Relaxed structures from a DFT study of these cases:
- an O vacancy near the interface of amorphous Al2O3 on bixbyite In2O3(001)
- an O vacancy with added H near the interface of amorphous Al2O3 on bixbyite In2O3(001)

They can include metastable forms and reference structures, such as a clean host or a free molecule. Learned potentials proposed many of the starting structures, and made any amorphous part.

A periodic cell (Al44HIn48O137, charge +3), relaxed in HSE06:
230
Lattice="10.1571 0 0 0 10.1571 0 0 0 26.5713" pbc="T T T"
O 1.589 1.061 0.01
O 9.599 3.17 0.032
O 6.55 3.959 0.207
O 1.977 4.51 0.208
O 3.875 9.405 0.358
In 2.656 7.734 0.959
In 0.121 4.923 1.053
In 0.219 9.805 1.109
In 7.897 2.654 1.177
In 2.738 2.801 1.204
In 5.334 5.385 1.21
In 7.621 7.712 1.161
In 5.276 0.521 1.276
O 9.319 1.212 2.141
O 6.324 9.063 2.144
O 1.19 6.408 2.152
O 4.205 4.017 2.251
O 4.001 6.76 2.307
O 1.716 9.132 2.439
O 8.773 4.126 2.507
O 6.77 6.309 2.52
O 9.072 8.637 2.489
O 3.66 1.325 2.553
O 6.496 1.698 2.658
O 1.393 3.612 2.661
In 7.827 0.107 3.337
In 2.652 5.231 3.301
In 5.501 7.742 3.642
In 9.989 2.683 3.678
In 0.481 7.742 3.651
In 4.916 2.669 3.758
In 2.653 0.159 3.982
In 7.791 5.225 4.043
O 1.344 1.714 4.849
O 6.428 3.692 4.846
O 9.099 6.813 4.821
O 4.008 8.729 4.757
O 8.738 1.281 4.89
O 3.649 4.152 4.92
O 1.73 6.354 4.89
O 6.779 9.199 4.866
O 6.313 6.452 5.238
O 1.245 9.122 5.221
O 4.085 1.351 5.291
O 9.2 4.044 5.279
In 0.143 0.515 6.204
In 2.675 2.73 6.207
In 7.768 2.716 6.208
In 5.204 4.926 6.211
In 0.149 5.603 6.205
In 2.664 7.797 6.188
In 7.741 7.799 6.186
In 5.225 9.985 6.176
O 6.317 1.393 7.202
O 1.255 4.083 7.232
O 4.091 6.467 7.212
O 9.162 9.159 7.18
O 3.632 9.237 7.546
O 1.688 1.333 7.597
O 6.781 4.154 7.588
O 8.724 6.4 7.573
O 6.407 8.787 7.633
O 9.09 1.77 7.664
O 4.003 3.704 7.682
O 1.334 6.847 7.656
In 7.731 0.218 8.367
In 2.673 5.283 8.402
In 0.461 2.756 8.734
In 5.561 2.76 8.738
In 4.847 7.841 8.702
In 9.939 7.833 8.705
In 2.67 0.228 9.062
In 7.743 5.296 9.072
O 6.379 6.876 9.848
O 9.092 3.722 9.934
O 1.295 8.837 9.862
O 8.702 9.293 9.922
O 6.78 1.366 9.973
O 3.993 1.834 9.953
O 1.692 4.206 10.006
O 3.624 6.423 9.984
O 9.154 6.505 10.342
O 4.069 9.228 10.312
O 1.225 1.449 10.365
O 6.329 4.134 10.366
In 2.653 7.891 11.213
In 7.696 7.874 11.186
In 0.085 10.082 11.223
In 5.183 0.632 11.253
In 2.627 2.786 11.302
In 7.735 2.793 11.296
In 0.108 4.954 11.268
In 5.218 5.691 11.262
O 6.287 9.271 12.177
O 4.107 4.173 12.338
O 1.234 6.479 12.272
O 9.147 1.456 12.402
O 6.736 6.522 12.644
O 9.033 8.834 12.593
O 1.639 9.251 12.615
O 6.383 1.911 12.734
O 3.965 6.984 12.707
O 3.546 1.441 12.813
O 1.349 3.761 12.802
O 8.74 4.232 12.762
In 7.692 0.193 13.393
In 2.7 5.403 13.419
In 0.328 7.793 13.597
In 5.462 7.975 13.732
In 4.771 2.816 13.8
In 10.009 2.782 13.881
In 2.503 0.17 14.185
In 7.719 5.39 14.155
O 6.962 8.935 14.811
O 4.298 9.444 14.789
O 0.989 1.409 15.048
O 8.962 6.912 14.961
O 3.519 4.401 15.142
O 1.911 6.568 15.13
O 5.974 5.655 15.217
O 8.618 0.868 15.273
O 0.912 8.999 15.294
O 5.915 1.925 15.416
O 8.685 3.586 15.475
Al 7.642 2.16 15.925
Al 7.96 8.072 15.904
Al 4.853 0.481 15.971
Al 10.092 0.185 16.078
O 3.348 1.379 16.134
O 1.123 3.746 16.227
Al 4.752 5.06 16.271
Al 2.132 5.215 16.34
Al 1.003 7.563 16.368
H 5.378 2.863 16.637
Al 1.831 2.128 16.701
Al 9.727 4.5 16.927
O 9.182 8.867 16.928
O 0.532 6 17.086
O 5.086 3.583 17.241
O 6.946 7.537 17.223
O 3.525 5.731 17.401
O 5.706 10.087 17.377
O 0.648 0.993 17.532
O 8.038 4.887 17.543
O 7.503 2.054 17.653
O 1.264 8.365 17.953
Al 5.859 8.509 18.281
O 2.401 2.867 18.381
Al 7.476 6.291 18.358
O 9.856 3.708 18.569
O 4.196 8.095 18.628
Al 9.704 8.329 18.562
Al 6.551 0.88 18.724
Al 4.141 3.093 18.682
Al 8.08 3.412 18.661
O 5.94 6.307 19.132
Al 2.595 8.6 19.111
Al 0.807 0.695 19.325
Al 3.993 6.31 19.271
O 4.955 1.655 19.373
O 8.767 7.044 19.384
O 6.862 9.389 19.443
Al 1.167 3.499 19.586
O 2.465 0.111 19.657
O 4.229 4.472 19.738
O 9.709 9.624 19.712
O 6.845 3.833 19.758
O 2.328 7.091 19.956
O 7.675 1.428 20.082
O 0.401 2.074 20.335
O 1.889 4.649 20.68
Al 5.956 5.231 20.651
Al 8.164 9.903 20.748
Al 4.003 0.9 20.818
Al 6.543 2.544 21.036
O 4.507 6.382 21.13
Al 8.538 6.845 21.257
Al 1.635 6.279 21.388
O 3.123 2.335 21.484
Al 3.669 4.102 21.528
O 7.337 5.697 21.633
O 5.609 1.17 21.779
Al 9.411 2.249 21.766
O 5.485 3.898 21.845
O 7.824 8.411 21.781
O 3.771 9.46 21.768
O 10.065 6.179 21.878
O 9.144 0.524 22.11
O 7.865 2.973 22.129
Al 4.071 7.69 22.219
O 0.292 3.405 22.606
O 2.408 7.276 22.67
O 1.493 0.909 22.958
Al 1.953 2.763 22.985
O 2.901 4.365 23.096
Al 6.968 4.165 23.178
Al 2.948 10.11 23.201
Al 10.001 4.998 23.352
Al 6.943 8.307 23.394
Al 0.024 0.02 23.463
Al 5.729 1.152 23.546
O 5.25 7.734 23.525
O 0.156 8.505 23.937
O 6.905 10.01 24.036
O 4.088 0.908 24.124
O 8.479 4.707 24.129
O 6.201 2.7 24.204
O 6.168 5.386 24.158
O 8.003 7.391 24.419
O 0.95 5.825 24.452
Al 1.792 7.59 24.467
O 2.553 9.243 24.614
O 1.724 2.98 24.734
O 9.505 1.006 24.819
Al 4.89 6.311 24.933
Al 2.47 4.767 25.058
Al 7.543 5.827 25.247
O 3.18 6.713 25.299
Al 7.938 0.328 25.433
Al 9.497 7.77 25.422
O 4.263 4.57 25.579
Al 0.479 2.176 25.655
Al 5.356 3.182 25.69
Al 3.216 0.396 25.769
O 6.099 6.713 26.29
O 0.932 8.018 26.308
O 8.65 9.126 26.342
O 4.238 1.927 26.455
O 8.838 6.331 26.526
O 6.939 1.153 26.552

A periodic cell (Al44HIn48O137, charge +2, net moment 1 μB), relaxed in HSE06:
230
Lattice="10.1571 0 0 0 10.1571 0 0 0 26.5713" pbc="T T T"
O 1.587 1.064 0.006
O 9.591 3.168 0.025
O 6.539 3.955 0.208
O 1.969 4.493 0.201
O 3.875 9.405 0.353
In 2.66 7.724 0.951
In 0.12 4.915 1.054
In 0.221 9.798 1.107
In 7.893 2.649 1.176
In 2.735 2.792 1.207
In 5.336 5.383 1.217
In 7.622 7.708 1.164
In 5.276 0.516 1.274
O 9.319 1.205 2.133
O 1.195 6.399 2.142
O 6.323 9.056 2.141
O 4.205 4.008 2.247
O 4.004 6.753 2.305
O 1.72 9.123 2.432
O 3.661 1.316 2.548
O 8.774 4.117 2.503
O 6.777 6.3 2.52
O 9.077 8.629 2.486
O 6.498 1.688 2.655
O 1.391 3.605 2.66
In 7.83 0.097 3.339
In 2.656 5.22 3.304
In 5.511 7.729 3.649
In 9.994 2.668 3.682
In 0.487 7.73 3.651
In 4.919 2.658 3.76
In 2.662 0.142 3.983
In 7.795 5.209 4.048
O 1.353 1.696 4.841
O 6.439 3.672 4.839
O 9.107 6.795 4.813
O 4.012 8.712 4.751
O 8.749 1.263 4.883
O 3.658 4.132 4.914
O 1.734 6.341 4.882
O 6.788 9.176 4.86
O 6.321 6.431 5.236
O 1.253 9.104 5.213
O 4.095 1.33 5.282
O 9.207 4.025 5.272
In 0.155 0.495 6.209
In 2.687 2.708 6.211
In 7.779 2.693 6.214
In 5.216 4.9 6.22
In 0.157 5.583 6.211
In 2.671 7.777 6.193
In 7.753 7.775 6.193
In 5.235 9.966 6.181
O 6.335 1.366 7.187
O 1.269 4.058 7.217
O 4.096 6.442 7.197
O 9.177 9.13 7.177
O 3.644 9.214 7.535
O 1.709 1.304 7.588
O 6.793 4.126 7.579
O 8.733 6.371 7.564
O 1.339 6.823 7.649
O 6.417 8.762 7.622
O 9.113 1.741 7.653
O 4.02 3.677 7.678
In 7.752 0.183 8.372
In 2.683 5.258 8.409
In 0.491 2.725 8.739
In 5.576 2.726 8.75
In 4.859 7.81 8.701
In 9.948 7.802 8.723
In 2.69 0.203 9.07
In 7.753 5.262 9.076
O 6.396 6.838 9.825
O 6.804 1.321 9.941
O 4.022 1.784 9.948
O 9.114 3.687 9.908
O 1.318 8.806 9.855
O 8.719 9.25 9.931
O 1.704 4.165 9.988
O 3.636 6.41 9.964
O 9.161 6.463 10.33
O 4.093 9.191 10.292
O 1.256 1.414 10.361
O 6.349 4.085 10.361
In 7.702 7.822 11.213
In 2.677 7.872 11.229
In 0.118 10.038 11.243
In 5.221 0.557 11.259
In 7.79 2.735 11.275
In 2.66 2.753 11.315
In 0.119 4.919 11.272
In 5.225 5.668 11.252
O 1.247 6.46 12.239
O 6.296 9.177 12.2
O 4.066 4.178 12.26
O 9.203 1.398 12.41
O 6.719 6.462 12.619
O 9.074 8.767 12.6
O 1.676 9.243 12.616
O 6.486 1.759 12.654
O 8.738 4.183 12.738
O 3.963 6.974 12.715
O 3.656 1.464 12.822
O 1.348 3.742 12.782
In 7.73 0.112 13.402
In 2.694 5.388 13.403
In 0.362 7.733 13.632
In 5.04 2.882 13.668
In 5.461 7.888 13.844
In 9.997 2.793 13.871
In 2.55 0.207 14.165
In 7.557 5.272 14.15
O 6.997 8.92 14.839
O 4.303 9.447 14.827
O 8.888 6.787 14.92
O 1.032 1.48 15.038
O 1.748 6.662 15.117
O 3.413 4.624 15.202
O 8.645 0.854 15.296
O 5.863 6.07 15.28
O 0.94 9.085 15.261
O 5.95 1.873 15.428
O 8.675 3.575 15.499
Al 7.647 2.136 15.936
Al 7.954 7.961 15.885
Al 10.146 0.239 16.032
Al 4.848 0.511 15.987
O 3.355 1.412 16.206
O 1.104 3.821 16.253
Al 4.69 5.231 16.26
Al 2.077 5.335 16.345
Al 0.863 7.672 16.393
H 5.345 2.976 16.557
Al 1.835 2.193 16.686
Al 9.704 4.557 16.915
O 9.302 8.673 16.87
O 0.488 6.074 17.144
O 5.073 3.696 17.173
O 6.986 7.603 17.3
O 5.691 10.113 17.41
O 0.638 1.032 17.515
O 8.005 4.931 17.535
O 3.475 5.828 17.459
O 7.501 2.074 17.672
O 1.292 8.421 17.985
Al 5.857 8.552 18.304
O 2.394 2.908 18.38
Al 7.469 6.32 18.395
Al 4.143 3.142 18.623
Al 8.064 3.457 18.639
O 9.831 3.761 18.572
Al 9.738 8.284 18.588
Al 6.542 0.913 18.734
O 4.209 8.134 18.7
Al 2.605 8.638 19.141
O 5.933 6.328 19.165
Al 0.793 0.709 19.294
Al 3.971 6.334 19.275
O 4.955 1.719 19.372
O 8.772 7.037 19.437
O 6.843 9.425 19.479
Al 1.15 3.527 19.565
O 2.462 0.157 19.674
O 4.224 4.489 19.728
O 9.686 9.635 19.681
O 6.847 3.859 19.765
O 2.308 7.137 19.996
O 7.674 1.446 20.103
O 0.388 2.091 20.311
O 1.877 4.67 20.674
Al 5.937 5.24 20.654
Al 8.154 9.909 20.741
Al 3.974 0.929 20.798
Al 6.52 2.558 21.027
O 4.473 6.368 21.152
Al 8.525 6.842 21.286
Al 1.624 6.291 21.404
O 3.105 2.355 21.495
Al 3.65 4.127 21.515
Al 9.381 2.256 21.729
O 7.313 5.701 21.664
O 5.582 1.184 21.773
O 5.465 3.908 21.844
O 7.817 8.417 21.792
O 3.759 9.468 21.764
O 10.055 6.181 21.904
O 9.142 0.529 22.1
O 7.844 2.98 22.131
Al 4.053 7.699 22.219
O 0.269 3.401 22.594
O 2.397 7.284 22.695
O 1.487 0.911 22.956
Al 1.934 2.769 22.964
O 2.872 4.385 23.088
Al 6.956 4.187 23.163
Al 2.942 10.117 23.198
Al 9.996 4.991 23.36
Al 6.928 8.315 23.394
Al 0.015 0.028 23.454
Al 5.719 1.165 23.535
O 5.235 7.74 23.527
O 0.144 8.513 23.939
O 6.894 10.019 24.032
O 4.085 0.908 24.126
O 8.469 4.715 24.131
O 6.189 2.709 24.201
O 6.156 5.392 24.165
O 7.987 7.4 24.421
O 0.941 5.824 24.465
Al 1.783 7.599 24.477
O 2.543 9.252 24.614
O 1.709 2.981 24.718
O 9.498 1.006 24.817
Al 4.877 6.316 24.937
Al 2.455 4.758 25.05
Al 7.534 5.832 25.246
O 3.172 6.73 25.326
Al 7.931 0.329 25.428
Al 9.486 7.775 25.419
O 4.248 4.572 25.566
Al 0.474 2.175 25.65
Al 5.346 3.188 25.683
Al 3.215 0.399 25.765
O 6.09 6.713 26.294
O 0.921 8.024 26.308
O 8.641 9.128 26.341
O 6.935 1.152 26.549
O 4.235 1.929 26.452
O 8.832 6.332 26.523

A periodic cell (Al44HIn48O137, charge +1), relaxed in HSE06:
230
Lattice="10.1571 0 0 0 10.1571 0 0 0 26.5713" pbc="T T T"
O 1.581 1.058 0.006
O 9.583 3.16 0.022
O 6.529 3.949 0.209
O 1.96 4.476 0.193
O 3.871 9.401 0.353
In 2.658 7.716 0.946
In 0.117 4.907 1.054
In 0.218 9.79 1.107
In 7.888 2.643 1.176
In 2.731 2.787 1.209
In 5.334 5.381 1.222
In 7.618 7.704 1.165
In 5.272 0.513 1.275
O 9.318 1.201 2.13
O 1.195 6.394 2.138
O 6.321 9.054 2.139
O 4.201 4.005 2.244
O 4.003 6.75 2.307
O 1.721 9.119 2.429
O 3.659 1.315 2.547
O 8.771 4.113 2.499
O 6.777 6.297 2.519
O 9.077 8.625 2.484
O 6.495 1.685 2.653
O 1.387 3.605 2.658
In 7.831 0.095 3.342
In 2.655 5.219 3.31
In 9.993 2.667 3.687
In 0.49 7.728 3.652
In 5.512 7.73 3.656
In 4.92 2.66 3.763
In 2.661 0.142 3.987
In 7.798 5.21 4.052
O 4.012 8.716 4.747
O 1.357 1.699 4.84
O 6.442 3.675 4.832
O 9.108 6.796 4.808
O 8.752 1.265 4.878
O 3.662 4.133 4.909
O 1.735 6.346 4.878
O 6.789 9.175 4.854
O 6.324 6.432 5.232
O 1.253 9.107 5.21
O 4.096 1.332 5.277
O 9.212 4.028 5.268
In 0.16 0.5 6.219
In 2.693 2.712 6.219
In 7.784 2.698 6.221
In 5.22 4.904 6.227
In 0.158 5.587 6.219
In 2.673 7.783 6.201
In 7.756 7.778 6.2
In 5.238 9.972 6.187
O 6.342 1.374 7.176
O 1.278 4.063 7.209
O 4.098 6.451 7.189
O 9.18 9.132 7.173
O 3.645 9.226 7.529
O 1.72 1.306 7.584
O 9.127 1.743 7.645
O 6.8 4.134 7.569
O 8.736 6.373 7.555
O 1.338 6.828 7.643
O 6.418 8.772 7.614
O 4.03 3.685 7.673
In 7.757 0.191 8.38
In 2.687 5.266 8.418
In 0.508 2.729 8.75
In 4.858 7.829 8.709
In 9.949 7.807 8.737
In 5.589 2.736 8.763
In 2.703 0.22 9.086
In 7.759 5.266 9.082
O 6.402 6.848 9.799
O 1.324 8.817 9.847
O 6.816 1.333 9.927
O 4.034 1.795 9.937
O 9.123 3.692 9.877
O 3.634 6.44 9.947
O 8.726 9.255 9.929
O 1.709 4.17 9.982
O 9.164 6.468 10.32
O 4.1 9.211 10.295
O 1.278 1.423 10.364
O 6.366 4.094 10.355
In 5.223 5.69 11.242
In 7.695 7.829 11.221
In 2.676 7.89 11.241
In 5.222 0.586 11.297
In 7.83 2.732 11.272
In 2.696 2.77 11.34
In 0.125 4.92 11.28
In 0.133 10.044 11.256
O 4.049 4.221 12.203
O 1.245 6.472 12.233
O 6.295 9.184 12.201
O 9.242 1.391 12.421
O 6.541 1.729 12.624
O 6.694 6.494 12.588
O 9.082 8.763 12.594
O 1.682 9.263 12.611
O 8.778 4.172 12.696
O 3.95 7.007 12.715
O 3.747 1.53 12.83
O 1.371 3.748 12.79
In 7.744 0.106 13.415
In 2.707 5.397 13.394
In 5.284 3.069 13.65
In 0.32 7.693 13.65
In 10.01 2.817 13.877
In 5.446 7.917 13.864
In 2.591 0.255 14.108
In 7.362 5.158 14.096
O 7.016 8.925 14.848
O 4.297 9.49 14.839
O 8.802 6.682 14.868
O 1.089 1.493 15.028
O 1.7 6.666 15.114
O 3.406 4.696 15.213
O 0.936 9.083 15.247
O 8.678 0.837 15.296
O 5.785 6.286 15.347
O 5.999 1.847 15.441
O 8.76 3.511 15.559
Al 7.911 7.864 15.856
Al 0.037 0.263 15.986
Al 4.864 0.553 15.991
Al 7.679 2.113 15.953
O 3.4 1.464 16.294
O 1.136 3.827 16.275
Al 4.679 5.309 16.259
Al 2.07 5.354 16.349
Al 0.834 7.68 16.395
H 5.361 3.035 16.534
Al 1.858 2.206 16.695
O 9.302 8.553 16.846
Al 9.705 4.548 16.891
O 5.085 3.747 17.159
O 0.485 6.07 17.157
O 6.989 7.618 17.338
O 5.682 10.123 17.426
O 0.646 1.027 17.5
O 7.997 4.939 17.528
O 3.454 5.844 17.489
O 7.515 2.064 17.695
O 1.288 8.426 17.991
Al 5.848 8.569 18.299
O 2.391 2.904 18.404
Al 7.459 6.32 18.402
Al 4.145 3.142 18.589
Al 8.061 3.475 18.62
O 9.825 3.771 18.575
Al 9.727 8.25 18.574
Al 6.544 0.911 18.74
O 4.212 8.13 18.728
Al 2.6 8.631 19.141
O 5.927 6.303 19.181
Al 0.785 0.694 19.273
Al 3.969 6.323 19.275
O 4.962 1.733 19.384
O 8.764 7.017 19.457
O 6.825 9.421 19.497
Al 1.14 3.521 19.561
O 2.457 0.151 19.679
O 4.223 4.471 19.727
O 9.671 9.618 19.659
O 6.859 3.846 19.775
O 2.299 7.138 20.011
O 7.674 1.426 20.13
O 0.378 2.074 20.3
O 1.868 4.66 20.681
Al 5.929 5.216 20.652
Al 8.149 9.887 20.734
Al 3.959 0.925 20.788
Al 6.506 2.54 21.024
O 4.456 6.341 21.164
Al 8.513 6.821 21.29
Al 1.615 6.282 21.406
O 3.092 2.345 21.504
Al 3.637 4.12 21.506
Al 9.355 2.235 21.703
O 7.299 5.681 21.683
O 5.563 1.172 21.778
O 5.454 3.892 21.847
O 7.81 8.398 21.798
O 3.751 9.455 21.767
O 10.045 6.166 21.912
O 9.141 0.506 22.097
O 7.826 2.959 22.143
Al 4.04 7.686 22.214
O 0.249 3.379 22.584
O 2.388 7.272 22.704
O 1.482 0.896 22.959
Al 1.918 2.755 22.951
O 2.858 4.373 23.088
Al 6.947 4.184 23.153
Al 2.94 10.106 23.198
Al 9.989 4.971 23.357
Al 6.917 8.305 23.392
Al 0.01 0.017 23.451
Al 5.711 1.159 23.534
O 5.224 7.728 23.527
O 0.137 8.501 23.942
O 6.884 10.009 24.033
O 4.08 0.893 24.134
O 8.462 4.706 24.133
O 6.18 2.7 24.206
O 6.148 5.379 24.172
O 7.975 7.393 24.426
O 0.934 5.809 24.467
Al 1.776 7.589 24.478
O 2.534 9.244 24.618
O 1.694 2.968 24.709
O 9.492 0.992 24.818
Al 4.867 6.309 24.938
Al 2.443 4.737 25.038
Al 7.526 5.822 25.245
O 3.166 6.731 25.339
Al 7.923 0.32 25.426
Al 9.477 7.766 25.419
Al 0.465 2.164 25.648
O 4.234 4.565 25.559
Al 5.337 3.186 25.681
Al 3.21 0.392 25.764
O 6.081 6.706 26.296
O 0.911 8.017 26.311
O 8.632 9.119 26.341
O 4.229 1.925 26.453
O 8.825 6.324 26.524
O 6.933 1.144 26.552

A periodic cell (Al44HIn48O137, charge +1), relaxed in HSE06:
230
Lattice="10.1571 0 0 0 10.1571 0 0 0 26.5713" pbc="T T T"
O 1.581 1.059 0.001
O 9.584 3.161 0.018
O 6.524 3.949 0.207
O 1.958 4.482 0.191
O 3.869 9.402 0.354
In 2.656 7.717 0.94
In 0.114 4.911 1.047
In 0.216 9.79 1.1
In 7.887 2.646 1.17
In 2.73 2.791 1.203
In 5.333 5.385 1.219
In 7.615 7.707 1.158
In 5.27 0.517 1.272
O 9.319 1.203 2.126
O 1.192 6.397 2.138
O 6.32 9.057 2.137
O 4.199 4.01 2.24
O 4.001 6.755 2.305
O 1.719 9.123 2.427
O 3.658 1.32 2.545
O 8.769 4.117 2.495
O 6.775 6.302 2.516
O 9.074 8.627 2.481
O 6.494 1.689 2.652
O 1.387 3.608 2.655
In 7.831 0.1 3.337
In 2.652 5.224 3.306
In 0.491 7.735 3.65
In 9.992 2.672 3.68
In 5.509 7.737 3.651
In 4.92 2.666 3.758
In 2.66 0.149 3.983
In 7.799 5.218 4.047
O 4.012 8.723 4.748
O 1.356 1.707 4.838
O 6.442 3.685 4.827
O 9.108 6.805 4.808
O 8.752 1.273 4.873
O 3.662 4.143 4.905
O 1.736 6.354 4.88
O 6.789 9.183 4.853
O 6.325 6.443 5.228
O 1.253 9.116 5.21
O 4.094 1.34 5.275
O 9.214 4.038 5.264
In 0.16 0.51 6.215
In 2.693 2.722 6.213
In 7.785 2.709 6.215
In 5.22 4.916 6.219
In 0.158 5.598 6.218
In 2.673 7.794 6.202
In 7.756 7.788 6.196
In 5.237 9.98 6.184
O 6.343 1.384 7.162
O 1.281 4.075 7.207
O 4.102 6.464 7.191
O 9.18 9.143 7.173
O 3.645 9.236 7.534
O 1.721 1.317 7.583
O 9.129 1.754 7.641
O 6.802 4.151 7.562
O 8.736 6.39 7.558
O 1.337 6.841 7.647
O 6.418 8.779 7.614
O 4.03 3.699 7.663
In 7.758 0.2 8.372
In 2.692 5.278 8.413
In 0.514 2.739 8.746
In 5.589 2.751 8.746
In 4.86 7.842 8.717
In 9.948 7.824 8.74
In 2.697 0.232 9.088
In 7.754 5.29 9.079
O 6.403 6.872 9.828
O 6.814 1.35 9.9
O 4.027 1.819 9.925
O 9.131 3.716 9.86
O 3.636 6.449 9.949
O 1.319 8.833 9.855
O 8.727 9.272 9.935
O 1.724 4.18 9.981
O 6.367 4.118 10.341
O 9.161 6.487 10.328
O 4.098 9.228 10.301
O 1.274 1.438 10.371
In 7.836 2.745 11.238
In 5.22 5.691 11.25
In 2.671 7.905 11.239
In 7.704 7.852 11.24
In 5.215 0.626 11.281
In 2.704 2.782 11.349
In 0.141 4.939 11.262
In 0.125 10.063 11.273
O 4.074 4.218 12.245
O 1.25 6.486 12.23
O 6.298 9.231 12.19
O 9.219 1.41 12.42
O 6.524 1.793 12.568
O 6.673 6.519 12.633
O 9.068 8.794 12.621
O 1.685 9.28 12.625
O 8.795 4.189 12.664
O 3.944 7 12.704
O 3.745 1.533 12.828
O 1.369 3.762 12.778
In 7.698 0.167 13.448
In 2.703 5.399 13.407
In 0.339 7.725 13.639
In 5.268 3.043 13.717
In 5.423 7.982 13.782
In 10.009 2.825 13.866
In 2.6 0.283 14.142
In 7.42 5.103 14.055
O 7.008 8.874 14.827
O 4.293 9.443 14.823
O 8.784 6.67 14.87
O 1.049 1.503 15.007
O 1.7 6.663 15.106
O 6.07 1.649 15.236
O 3.345 4.614 15.21
O 8.66 0.813 15.32
O 0.914 9.082 15.26
O 8.725 3.499 15.526
O 5.507 6.314 15.524
Al 8.006 7.929 15.84
Al 7.621 2.104 15.938
Al 0.038 0.289 15.984
Al 4.875 0.538 15.955
O 3.346 1.383 16.149
H 5.945 6.846 16.22
O 1.096 3.81 16.27
Al 2.023 5.339 16.344
Al 4.576 5.044 16.38
Al 0.854 7.68 16.4
Al 1.874 2.205 16.683
Al 9.678 4.534 16.878
O 9.303 8.56 16.887
O 0.446 6.069 17.132
O 5.133 3.665 17.21
O 6.939 7.563 17.239
O 5.653 10.104 17.416
O 0.667 1.02 17.496
O 7.982 4.933 17.502
O 3.357 5.776 17.523
O 7.518 2.029 17.679
O 1.303 8.408 17.991
Al 5.833 8.547 18.295
O 2.423 2.878 18.381
Al 7.461 6.305 18.389
Al 4.212 3.148 18.565
Al 8.027 3.462 18.588
O 9.804 3.755 18.556
Al 9.757 8.235 18.596
Al 6.534 0.9 18.722
O 4.198 8.097 18.7
Al 2.605 8.622 19.149
O 5.93 6.321 19.162
Al 0.8 0.692 19.269
Al 3.93 6.292 19.272
O 4.976 1.713 19.412
O 8.753 7.014 19.441
O 6.861 9.391 19.446
Al 1.146 3.511 19.519
O 2.468 0.143 19.677
O 9.696 9.607 19.67
O 6.864 3.844 19.776
O 4.227 4.462 19.756
O 2.283 7.135 20.021
O 7.663 1.404 20.123
O 0.386 2.073 20.287
Al 5.916 5.213 20.638
O 1.856 4.646 20.656
Al 8.158 9.88 20.721
Al 3.966 0.921 20.79
Al 6.5 2.526 21.014
O 4.461 6.361 21.147
Al 8.504 6.813 21.284
Al 1.614 6.259 21.41
O 3.094 2.328 21.522
Al 3.637 4.095 21.503
Al 9.353 2.235 21.686
O 7.286 5.68 21.675
O 5.567 1.159 21.788
O 7.806 8.395 21.788
O 3.747 9.451 21.769
O 5.454 3.885 21.852
O 10.038 6.159 21.907
O 9.142 0.505 22.088
O 7.822 2.952 22.133
Al 4.036 7.684 22.211
O 0.241 3.374 22.581
O 2.386 7.262 22.704
Al 1.908 2.753 22.946
O 1.478 0.895 22.967
Al 6.94 4.179 23.14
O 2.838 4.383 23.07
Al 2.939 10.11 23.198
Al 0.005 0.017 23.446
Al 9.982 4.965 23.352
Al 6.914 8.3 23.386
Al 5.713 1.153 23.538
O 5.221 7.723 23.526
O 0.135 8.502 23.939
O 6.884 10.001 24.036
O 4.082 0.889 24.139
O 8.455 4.701 24.127
O 6.182 2.694 24.208
O 6.143 5.373 24.168
O 7.974 7.387 24.419
O 0.923 5.81 24.466
Al 1.774 7.589 24.47
O 2.534 9.241 24.615
O 1.692 2.973 24.705
O 9.489 0.99 24.818
Al 4.863 6.309 24.929
Al 2.436 4.742 25.034
Al 7.523 5.817 25.238
O 3.16 6.729 25.338
Al 7.922 0.316 25.424
Al 9.476 7.761 25.413
O 4.226 4.563 25.547
Al 0.463 2.164 25.641
Al 5.333 3.189 25.674
Al 3.209 0.39 25.761
O 6.077 6.705 26.291
O 0.907 8.018 26.311
O 8.63 9.114 26.337
O 4.228 1.927 26.453
O 8.82 6.321 26.52
O 6.935 1.139 26.555
